Relaxed structures: R-3m NaInSe2(10-14) on P-4m2 InGaAs2(100) [zincblende (110)]

3 cells of NaInSe2(10-14) on 4 of InGaAs2(100), with [20-2-1] along [010]; the film is strained by −0.4% and −0.7% in the plane and +0.6% along its normal. The learned potential PET-MAD placed the film on the substrate, for up to three pairs of terminations. DFT then relaxed up to 6 Å on each side of the interface, with the rest of the substrate held and the rest of the film rigid, and the same atoms of each slab alone.

The interface (48 As, 24 Ga, 48 In, 24 Na and 48 Se atoms), relaxed in r2SCAN+rVV10:
192
Lattice="8.2574 0 0 0 11.8581 0 0 0 60.48" pbc="T T F"
As 4.125 1.472 7.15
As 8.254 1.472 7.15
As 4.125 7.401 7.15
As 8.254 7.401 7.15
Ga 2.061 2.571 7.919
Ga 6.189 2.571 7.919
Ga 2.061 8.5 7.919
Ga 6.189 8.5 7.919
In 0.001 0.029 9.385
In 4.13 0.029 9.385
In 0.001 5.958 9.385
In 4.13 5.958 9.385
As 2.063 4.346 9.58
As 6.192 4.346 9.58
As 2.063 10.274 9.58
As 6.192 10.274 9.58
As 0.002 1.565 11.556
As 4.13 1.565 11.556
Ga 2.066 2.944 11.621
Ga 6.195 2.944 11.621
As 0.002 7.494 11.556
As 4.13 7.494 11.556
Ga 2.066 8.873 11.621
Ga 6.195 8.873 11.621
In 0 0 13.657
In 4.129 0 13.657
As 2.064 4.327 13.657
As 6.193 4.327 13.657
In 0 5.929 13.657
In 4.129 5.929 13.657
As 2.064 10.256 13.657
As 6.193 10.256 13.657
As 0 1.602 15.721
As 4.129 1.602 15.721
Ga 2.064 2.965 15.721
Ga 6.193 2.965 15.721
As 0 7.531 15.721
As 4.129 7.531 15.721
Ga 2.064 8.893 15.721
Ga 6.193 8.893 15.721
In 0 0 17.786
In 4.129 0 17.786
As 2.064 4.327 17.786
As 6.193 4.327 17.786
In 0 5.929 17.786
In 4.129 5.929 17.786
As 2.064 10.256 17.786
As 6.193 10.256 17.786
As 0 1.602 19.85
As 4.129 1.602 19.85
Ga 2.064 2.965 19.85
Ga 6.193 2.965 19.85
As 0 7.531 19.85
As 4.129 7.531 19.85
Ga 2.064 8.893 19.85
Ga 6.193 8.893 19.85
In 0 0 21.914
In 4.129 0 21.914
As 2.064 4.327 21.914
As 6.193 4.327 21.914
In 0 5.929 21.914
In 4.129 5.929 21.914
As 2.064 10.256 21.914
As 6.193 10.256 21.914
As 0 1.602 23.979
As 4.129 1.602 23.979
Ga 2.064 2.965 23.979
Ga 6.193 2.965 23.979
As 0 7.531 23.979
As 4.129 7.531 23.979
Ga 2.064 8.893 23.979
Ga 6.193 8.893 23.979
As 6.184 10.383 25.937
As 6.186 4.273 26.047
In 0.004 5.855 26.01
In 4.12 5.869 26.018
As 2.066 10.332 25.983
In 0.01 0.09 26.114
In 4.111 0.104 26.128
As 2.067 4.251 26.09
As 8.206 7.583 27.948
Ga 2.054 8.82 27.897
Ga 6.19 8.98 27.9
As 4.166 7.583 27.974
Ga 6.184 3.06 28.213
As 4.141 1.611 28.325
As 8.24 1.629 28.293
Ga 2.068 2.984 28.268
In 4.217 5.986 30.003
In 8.144 6.017 29.991
As 2.053 10.038 29.983
In 8.184 11.497 30.008
As 2.036 4.592 30.114
As 6.194 9.898 30.121
In 4.185 11.493 30.087
As 6.198 4.331 30.276
Se 3.967 7.096 32.533
In 2.059 9.108 32.522
Se 0.182 7.072 32.555
Na 6.189 1.312 32.898
In 2.107 4.996 32.85
Na 6.226 9.05 32.88
Se 3.997 11.222 32.86
Se 0.194 11.267 32.929
Se 3.987 3.104 33.042
Na 6.184 5.097 33.049
Se 0.155 3.109 33.175
In 2.165 1.261 33.342
Se 1.981 9.094 35.441
Se 2.035 5.224 35.685
Na 4.235 7.15 35.674
In 0.126 3.189 35.849
In 0.11 11.09 35.832
Na 4.271 11.062 35.812
Na 4.256 3.193 35.878
Se 6.482 5.211 35.933
In 0.17 7.134 35.904
Se 6.497 9.085 35.86
Se 2.055 1.146 35.969
Se 6.465 1.187 35.966
Se 0.146 3.173 38.626
Se 0.146 7.126 38.626
Se 0.146 11.079 38.626
Na 2.362 1.213 38.721
In 6.492 1.216 38.718
Na 2.362 5.165 38.721
In 6.492 5.169 38.718
Na 2.362 9.118 38.721
In 6.492 9.121 38.718
Se 4.581 3.209 38.814
Se 4.581 7.162 38.814
Se 4.581 11.114 38.814
Se 6.499 1.197 41.512
Se 6.499 5.149 41.512
Se 6.499 9.102 41.512
Na 0.459 3.189 41.606
In 4.588 3.192 41.603
Na 0.459 7.142 41.606
In 4.588 7.145 41.603
Na 0.459 11.095 41.606
In 4.588 11.098 41.603
Se 2.677 1.233 41.699
Se 2.677 5.185 41.699
Se 2.677 9.138 41.699
Se 4.596 3.173 44.397
Se 4.596 7.126 44.397
Se 4.596 11.079 44.397
In 2.684 1.216 44.488
Na 6.812 1.213 44.491
In 2.684 5.169 44.488
Na 6.812 5.165 44.491
In 2.684 9.121 44.488
Na 6.812 9.118 44.491
Se 0.773 3.209 44.585
Se 0.773 7.162 44.585
Se 0.773 11.114 44.585
Se 2.692 1.197 47.282
Se 2.692 5.149 47.282
Se 2.692 9.102 47.282
In 0.78 3.192 47.374
Na 4.909 3.189 47.377
In 0.78 7.145 47.374
Na 4.909 7.142 47.377
In 0.78 11.098 47.374
Na 4.909 11.095 47.377
Se 7.127 1.233 47.47
Se 7.127 5.185 47.47
Se 7.127 9.138 47.47
Se 0.769 3.198 50.17
Se 5.188 3.2 50.212
Se 0.769 7.151 50.17
Se 5.188 7.153 50.212
Se 0.769 11.103 50.17
Se 5.188 11.106 50.212
Na 2.97 1.222 50.329
In 7.134 1.223 50.274
Na 2.97 5.175 50.329
In 7.134 5.176 50.274
Na 2.97 9.128 50.329
In 7.134 9.128 50.274
In 5.038 3.201 52.87
In 5.038 7.154 52.87
In 5.038 11.107 52.87
Se 6.99 1.223 53.046
Se 6.99 5.176 53.046
Se 6.99 9.129 53.046
Na 1.031 3.202 53.16
Na 1.031 7.155 53.16
Na 1.031 11.107 53.16
Se 3.29 1.225 53.361
Se 3.29 5.178 53.361
Se 3.29 9.131 53.361

The strained slab of R-3m NaInSe2(10-14) alone (24 In, 24 Na and 48 Se atoms), relaxed in r2SCAN+rVV10:
96
Lattice="8.2574 0 0 0 11.8581 0 0 0 34.56" pbc="T T F"
Se 3.934 3.182 6.962
Se 3.938 7.134 6.964
Se 3.937 11.086 6.963
Na 6.202 1.203 7.18
Na 6.205 5.153 7.184
Na 6.202 9.107 7.179
Se 0.239 3.193 7.293
Se 0.241 7.145 7.29
Se 0.244 11.096 7.292
In 2.195 1.206 7.465
In 2.193 5.162 7.464
In 2.196 9.111 7.466
Na 4.269 3.194 9.993
Na 4.27 7.142 9.995
Na 4.271 11.098 9.996
Se 2.051 1.209 10.121
In 0.105 3.19 10.058
Se 2.052 5.163 10.122
In 0.106 7.142 10.056
Se 2.053 9.116 10.124
In 0.105 11.094 10.057
Se 6.468 1.217 10.159
Se 6.468 5.169 10.16
Se 6.468 9.121 10.159
Se 0.108 3.179 12.863
Se 0.108 7.132 12.863
Se 0.108 11.085 12.863
Na 2.325 1.219 12.958
In 6.454 1.222 12.955
Na 2.325 5.172 12.958
In 6.454 5.175 12.955
Na 2.325 9.125 12.958
In 6.454 9.128 12.955
Se 4.543 3.215 13.051
Se 4.543 7.168 13.051
Se 4.543 11.121 13.051
Se 6.462 1.203 15.749
Se 6.462 5.156 15.749
Se 6.462 9.108 15.749
Na 0.421 3.196 15.843
In 4.55 3.199 15.84
Na 0.421 7.148 15.843
In 4.55 7.152 15.84
Na 0.421 11.101 15.843
In 4.55 11.104 15.84
Se 2.639 1.239 15.936
Se 2.639 5.192 15.936
Se 2.639 9.144 15.936
Se 4.558 3.179 18.634
Se 4.558 7.132 18.634
Se 4.558 11.085 18.634
In 2.647 1.222 18.725
Na 6.775 1.219 18.728
In 2.647 5.175 18.725
Na 6.775 5.172 18.728
In 2.647 9.128 18.725
Na 6.775 9.125 18.728
Se 0.736 3.215 18.822
Se 0.736 7.168 18.822
Se 0.736 11.121 18.822
Se 2.654 1.203 21.519
Se 2.654 5.156 21.519
Se 2.654 9.108 21.519
In 0.743 3.199 21.611
Na 4.871 3.196 21.613
Na 4.871 7.148 21.613
In 0.743 7.152 21.611
In 0.743 11.104 21.611
Na 4.871 11.101 21.613
Se 7.089 1.239 21.707
Se 7.089 5.192 21.707
Se 7.089 9.144 21.707
Se 0.732 3.204 24.406
Se 5.151 3.207 24.449
Se 0.732 7.157 24.406
Se 5.151 7.159 24.449
Se 0.732 11.11 24.406
Se 5.151 11.112 24.449
In 7.096 1.23 24.511
In 7.096 5.182 24.511
In 7.096 9.135 24.511
Na 2.933 1.229 24.566
Na 2.933 5.181 24.566
Na 2.933 9.134 24.566
In 5 3.208 27.107
In 5 7.16 27.107
In 5 11.113 27.107
Se 6.952 1.23 27.283
Se 6.952 5.182 27.283
Se 6.952 9.135 27.283
Na 0.993 3.209 27.396
Na 0.993 7.161 27.396
Na 0.993 11.114 27.396
Se 3.252 1.232 27.598
Se 3.252 5.184 27.598
Se 3.252 9.137 27.598

The interface (48 As, 24 Ga, 48 In, 24 Na and 48 Se atoms), relaxed in r2SCAN+rVV10:
192
Lattice="8.2574 0 0 0 11.8581 0 0 0 60.48" pbc="T T F"
As 2.058 4.101 7.21
As 6.187 4.101 7.21
As 2.058 10.031 7.21
As 6.187 10.031 7.21
In 4.123 5.509 7.848
In 8.252 5.509 7.848
In 4.123 11.438 7.848
In 8.252 11.438 7.848
Ga 2.066 2.978 9.41
Ga 6.194 2.978 9.41
Ga 2.066 8.907 9.41
Ga 6.194 8.907 9.41
As 0 1.605 9.456
As 4.129 1.605 9.456
As 0 7.534 9.456
As 4.129 7.534 9.456
As 2.065 4.307 11.525
As 6.194 4.307 11.525
In 0.001 5.923 11.548
In 4.13 5.923 11.548
As 2.065 10.236 11.525
As 6.194 10.236 11.525
In 0.001 11.852 11.548
In 4.13 11.852 11.548
As 0 1.602 13.598
As 4.129 1.602 13.598
Ga 2.064 2.965 13.598
Ga 6.193 2.965 13.598
As 0 7.531 13.598
As 4.129 7.531 13.598
Ga 2.064 8.893 13.598
Ga 6.193 8.893 13.598
In 0 0 15.662
In 4.129 0 15.662
As 2.064 4.327 15.662
As 6.193 4.327 15.662
In 0 5.929 15.662
In 4.129 5.929 15.662
As 2.064 10.256 15.662
As 6.193 10.256 15.662
As 0 1.602 17.726
As 4.129 1.602 17.726
Ga 2.064 2.965 17.726
Ga 6.193 2.965 17.726
As 0 7.531 17.726
As 4.129 7.531 17.726
Ga 2.064 8.893 17.726
Ga 6.193 8.893 17.726
In 0 0 19.791
In 4.129 0 19.791
As 2.064 4.327 19.791
As 6.193 4.327 19.791
In 0 5.929 19.791
In 4.129 5.929 19.791
As 2.064 10.256 19.791
As 6.193 10.256 19.791
As 0 1.602 21.855
As 4.129 1.602 21.855
Ga 2.064 2.965 21.855
Ga 6.193 2.965 21.855
As 0 7.531 21.855
As 4.129 7.531 21.855
Ga 2.064 8.893 21.855
Ga 6.193 8.893 21.855
In 0 0 23.919
In 4.129 0 23.919
As 2.064 4.327 23.919
As 6.193 4.327 23.919
In 0 5.929 23.919
In 4.129 5.929 23.919
As 2.064 10.256 23.919
As 6.193 10.256 23.919
Ga 6.191 2.886 25.945
As 4.123 7.601 25.937
As 4.118 1.536 26.019
Ga 2.065 2.913 25.955
As 0.009 7.578 25.963
Ga 6.198 8.927 25.967
Ga 2.062 8.957 26.031
As 0.01 1.522 26.058
As 2.107 4.364 27.933
As 6.142 4.355 27.89
In 8.245 5.827 27.89
In 4.131 5.974 27.944
As 6.17 10.317 28.04
In 4.089 0.089 28.229
As 2.096 10.215 28.218
In 0.047 11.837 28.244
Ga 6.122 8.474 29.602
Ga 6.133 3.031 29.938
Ga 2.125 3.019 29.977
As 8.201 7.295 30.031
Ga 2.107 8.478 30.042
As 8.242 1.794 30.126
As 4.19 7.212 30.228
As 4.146 1.64 30.32
Se 1.913 4.249 32.262
Se 6.351 4.166 32.278
In 8.178 6.216 32.493
Se 1.957 8.399 32.652
Na 4.171 10.273 32.73
In 0.069 2.121 32.796
Na 4.191 6.126 32.871
Se 1.958 0.232 32.967
Se 6.39 8.326 33.031
Se 6.375 0.202 33.107
Na 4.126 2.247 33.058
In 0.122 10.234 33.272
Se 0.015 6.141 35.37
Se 0.008 2.333 35.587
Na 2.231 4.238 35.655
Na 2.269 8.17 35.69
In 6.369 8.2 35.74
Na 2.252 0.285 35.808
In 6.363 0.259 35.786
Se 4.491 6.171 35.826
Se 4.481 2.313 35.888
In 6.421 4.241 35.898
Se 0.075 10.115 35.914
Se 4.441 10.152 35.935
Se 6.399 0.272 38.575
Se 6.399 4.225 38.575
Se 6.399 8.178 38.575
Na 0.358 2.265 38.669
In 4.487 2.268 38.667
Na 0.358 6.218 38.669
In 4.487 6.221 38.667
Na 0.358 10.17 38.669
In 4.487 10.174 38.667
Se 2.576 0.308 38.763
Se 2.576 4.261 38.763
Se 2.576 8.214 38.763
Se 4.495 2.249 41.46
Se 4.495 6.201 41.46
Se 4.495 10.154 41.46
In 2.583 0.292 41.552
Na 6.712 0.288 41.555
Se 0.672 2.285 41.648
In 2.583 4.244 41.552
Na 6.712 4.241 41.555
Se 0.672 6.237 41.648
In 2.583 8.197 41.552
Na 6.712 8.194 41.555
Se 0.672 10.19 41.648
Se 2.591 0.272 44.346
Se 2.591 4.225 44.346
Se 2.591 8.178 44.346
In 0.68 2.268 44.437
Na 4.808 2.265 44.44
In 0.68 6.221 44.437
Na 4.808 6.218 44.44
In 0.68 10.174 44.437
Na 4.808 10.17 44.44
Se 7.026 0.308 44.533
Se 7.026 4.261 44.533
Se 7.026 8.214 44.533
Se 0.687 2.249 47.231
Se 0.687 6.201 47.231
Se 0.687 10.154 47.231
Na 2.904 0.288 47.325
In 7.033 0.292 47.323
Na 2.904 4.241 47.325
In 7.033 4.244 47.323
Na 2.904 8.194 47.325
In 7.033 8.197 47.323
Se 5.122 2.285 47.419
Se 5.122 6.237 47.419
Se 5.122 10.19 47.419
Se 7.022 0.297 50.118
Se 7.022 4.25 50.118
Se 7.022 8.203 50.118
Se 3.184 0.3 50.161
In 5.129 2.275 50.223
Se 3.184 4.252 50.161
In 5.129 6.228 50.223
Se 3.184 8.205 50.161
In 5.129 10.18 50.223
Na 0.966 2.274 50.278
Na 0.966 6.227 50.278
Na 0.966 10.18 50.278
In 3.034 0.3 52.819
In 3.034 4.253 52.819
In 3.034 8.206 52.819
Se 4.985 2.275 52.995
Se 4.985 6.228 52.995
Se 4.985 10.181 52.995
Na 7.284 0.301 53.108
Na 7.284 4.254 53.108
Na 7.284 8.207 53.108
Se 1.285 2.277 53.31
Se 1.285 6.23 53.31
Se 1.285 10.183 53.31
